Relaxed structures: ScFe6Ge4

Films of ScFe6Ge4 with (0001) faces were cut to different thicknesses. Each has the bulk's composition, and bare surfaces. The in-plane lattice was held at the bulk's, and all atoms relaxed.

ScFe6Ge4 (R-3m), spin-polarized, not the ground state, relaxed in PBEsol:
{"group": "R-3m", "cell": {"a": 4.956, "c": 19.587}, "sites": [["Fe", "18h", 0.0081, 0.504, 0.1024], ["Ge", "6c", 0, 0, 0.1323], ["Ge", "6c", 0, 0, 0.332], ["Sc", "3a", 0, 0, 0]]}

The (0001) surface of ScFe6Ge4 (R-3m), 6.5 Å film, spin-polarized, not the ground state, relaxed in r2SCAN:
11
Lattice="5.0896 0 0 -2.5448 4.4077 0 0 0 18.1837" pbc="T T F"
Ge 0 2.938 6.333
Fe 1.272 0.735 7.019
Fe 3.817 0.735 7.019
Fe 2.545 2.938 7.019
Ge 0 0 9.092
Ge 2.545 1.469 9.092
Sc 0 2.938 9.092
Fe 1.272 0.735 11.165
Fe 3.817 0.735 11.165
Fe 2.545 2.938 11.165
Ge 0 2.938 11.851

The (0001) surface of ScFe6Ge4 (R-3m), 6.5 Å film, spin-polarized, not the ground state, relaxed in PBEsol:
11
Lattice="4.9563 0 0 -2.4781 4.2923 0 0 0 18.1837" pbc="T T F"
Ge 0 2.862 6.368
Fe 1.239 0.715 7.096
Fe 3.717 0.715 7.096
Fe 2.478 2.862 7.096
Ge 0 0 9.092
Ge 2.478 1.431 9.092
Sc 0 2.862 9.092
Fe 1.239 0.715 11.088
Fe 3.717 0.715 11.088
Fe 2.478 2.862 11.088
Ge 0 2.862 11.816

The (0001) surface of ScFe6Ge4 (R-3m), 13.1 Å film, spin-polarized, not the ground state, relaxed in r2SCAN:
22
Lattice="5.0896 0 0 -2.5448 4.4077 0 0 0 24.7126" pbc="T T F"
Ge 0 2.938 6.22
Fe 1.272 0.735 6.97
Fe 3.817 0.735 6.97
Fe 2.545 2.939 6.97
Ge 0 0 9.028
Ge 2.545 1.469 9.038
Sc 0 2.938 8.962
Fe 1.242 0.717 11.125
Fe 3.848 0.717 11.125
Fe 2.545 2.974 11.125
Ge 0 2.938 11.593
Ge 2.545 1.469 13.119
Fe 0 1.434 13.588
Fe -1.303 3.691 13.588
Fe 1.303 3.691 13.588
Ge 0 0 15.684
Ge 0 2.938 15.675
Sc 2.545 1.469 15.75
Fe 0 1.469 17.742
Fe -1.273 3.673 17.742
Fe 1.273 3.673 17.742
Ge 2.545 1.469 18.493

The (0001) surface of ScFe6Ge4 (R-3m), 13.1 Å film, spin-polarized, not the ground state, relaxed in PBEsol:
22
Lattice="4.9563 0 0 -2.4781 4.2923 0 0 0 24.7126" pbc="T T F"
Ge 0 2.862 6.338
Fe 1.245 0.719 7.089
Fe 3.711 0.719 7.089
Fe 2.478 2.855 7.089
Sc 0 2.862 9.044
Ge 0 0 9.076
Ge 2.478 1.431 9.099
Fe 1.214 0.701 11.102
Fe 3.743 0.701 11.102
Fe 2.478 2.891 11.102
Ge 0 2.862 11.661
Ge 2.478 1.431 13.052
Fe 0 1.402 13.61
Fe -1.264 3.591 13.61
Fe 1.264 3.591 13.61
Ge 0 0 15.637
Ge 0 2.862 15.614
Sc 2.478 1.431 15.669
Fe 0 1.438 17.623
Fe -1.233 3.573 17.623
Fe 1.233 3.573 17.623
Ge 2.478 1.431 18.375

The (0001) surface of ScFe6Ge4 (R-3m), 19.6 Å film, spin-polarized, not the ground state, relaxed in r2SCAN:
33
Lattice="5.0896 0 0 -2.5448 4.4077 0 0 0 31.2414" pbc="T T F"
Ge 0 2.938 6.12
Fe 1.271 0.734 6.873
Fe 3.819 0.734 6.873
Fe 2.545 2.94 6.873
Ge 0 0 8.932
Ge 2.545 1.469 8.937
Sc 0 2.938 8.869
Fe 1.241 0.717 11.029
Fe 3.848 0.717 11.029
Fe 2.545 2.974 11.029
Ge 0 2.938 11.507
Ge 2.545 1.469 13.003
Fe 0 1.436 13.525
Fe -1.301 3.69 13.525
Fe 1.301 3.69 13.525
Ge 0 0 15.63
Sc 2.545 1.469 15.621
Ge 0 2.938 15.612
Fe 0 1.502 17.716
Fe -1.244 3.657 17.716
Fe 1.244 3.657 17.716
Ge 2.545 1.469 18.238
Ge 0 0 19.734
Fe -1.241 2.222 20.213
Fe 1.241 2.222 20.213
Fe 0 4.372 20.213
Ge 2.545 1.469 22.305
Ge 0 2.938 22.309
Sc 0 0 22.373
Fe -1.271 2.205 24.369
Fe 1.271 2.205 24.369
Fe 0 4.406 24.369
Ge 0 0 25.121

The (0001) surface of ScFe6Ge4 (R-3m), 19.6 Å film, spin-polarized, not the ground state, relaxed in PBEsol:
33
Lattice="4.9563 0 0 -2.4781 4.2923 0 0 0 31.2414" pbc="T T F"
Ge 0 2.862 6.335
Fe 1.246 0.72 7.087
Fe 3.71 0.72 7.087
Fe 2.478 2.853 7.087
Sc 0 2.862 9.04
Ge 0 0 9.068
Ge 2.478 1.431 9.096
Fe 1.211 0.699 11.093
Fe 3.745 0.699 11.093
Fe 2.478 2.894 11.093
Ge 0 2.862 11.658
Ge 2.478 1.431 13.025
Fe 0 1.401 13.612
Fe -1.265 3.592 13.612
Fe 1.265 3.592 13.612
Ge 0 0 15.64
Sc 2.478 1.431 15.621
Ge 0 2.862 15.601
Fe 0 1.46 17.629
Fe -1.213 3.562 17.629
Fe 1.213 3.562 17.629
Ge 2.478 1.431 18.216
Ge 0 0 19.583
Fe -1.211 2.162 20.149
Fe 1.211 2.162 20.149
Fe 0 4.26 20.149
Ge 2.478 1.431 22.145
Sc 0 0 22.201
Ge 0 2.862 22.174
Fe 2.478 0.008 24.155
Fe 1.246 2.142 24.155
Fe 3.71 2.142 24.155
Ge 0 0 24.907
